Sr3PbSe4 (P4/mmm)

Sr3PbSe4 was derived from Sr3PbTe4 (P4/mmm; itself a constructed crystal) by replacing Te by Se.

Method
The geometry is from r2SCAN (our DFT code, 500 eV cutoff) under symmetry constraints. Single-point runs followed with the hybrid HSE06 (our DFT code) and RPA@r2SCAN (VASP). Values from PBEsol (our DFT code) follow a separate relaxation.

Computing times, on virtual CPUs of a shared Intel Xeon server
Method | k-points | One run
r2SCAN (our DFT code) | 6×6×2 | 58 s on 1 CPU
PBEsol (our DFT code) | 6×6×2 | 30 s on 1 CPU
TPSS (VASP) | 6×6×2 | not given
TM (VASP) | 6×6×2 | not given
HSE06 (our DFT code) | 5×5×2 | 76 s on 2 CPUs
RPA@r2SCAN (VASP) | n/a | not given
One run is the wall time to compute the 8-atom cell from scratch, at fixed geometry with those k-points, plus any analysis of its bands, orbitals and charges, which differs between methods. Semilocal runs correct the energies, forces and stresses of HSE06 (our DFT code) for a coarse k-mesh, and a single run's time leaves them out. The RPA's time for a cell covers about twenty starts of its program, on the primitive cell and several k-meshes, which count as one run.

Spin-orbit coupling is left out of the properties listed below, though the crystal holds Pb. The RPA's numerical error is about 5 meV per atom in a crystal with a clear gap and 15 in one without, or at times three times that, so it doesn't resolve smaller differences. The HSE06 k-mesh is coarse, which can put its gap about 0.05 eV off.

Properties
Property | r2SCAN | HSE06 | PBEsol | RPA@r2SCAN
Band gap (eV) | 1.62 | 1.79 | 1.19 | n/a
Formation energy (eV/atom) | −1.955 | n/a | −1.694 | −1.935
Volume per atom (Å³) | 30.55 | n/a | 29.44 | n/a
Bulk modulus (GPa) | n/a | n/a | 47 | n/a
Harmonic-mean electron mass (m_e) | 0.202 | 0.193 | 0.174 | n/a
Harmonic-mean hole mass (m_e) | 0.24 | 0.23 | 0.21 | n/a

In r2SCAN the valence edge is mainly Se p and Pb s; the conduction edge is mainly Pb p.

Stability
At 0 K, r2SCAN finds a vibration that is very soft or unstable, though PBEsol finds no imaginary vibration at the zone centre.

Structure
The crystal is tetragonal (P4/mmm). Its primitive cell in fractional coordinates:
a, b, c = 4.418, 4.418, 12.523 Å; α, β, γ = 90°, 90°, 90°
Sr 0 0 0
Sr 0.5 0.5 0.2521
Sr 0.5 0.5 0.7479
Se 0.5 0.5 0
Se 0.5 0.5 0.5
Se 0 0 0.2508
Se 0 0 0.7492
Pb 0 0 0.5

Sr has 6 Se at 3.10 to 3.16 Å; Pb has 6 Se at 3.12 Å.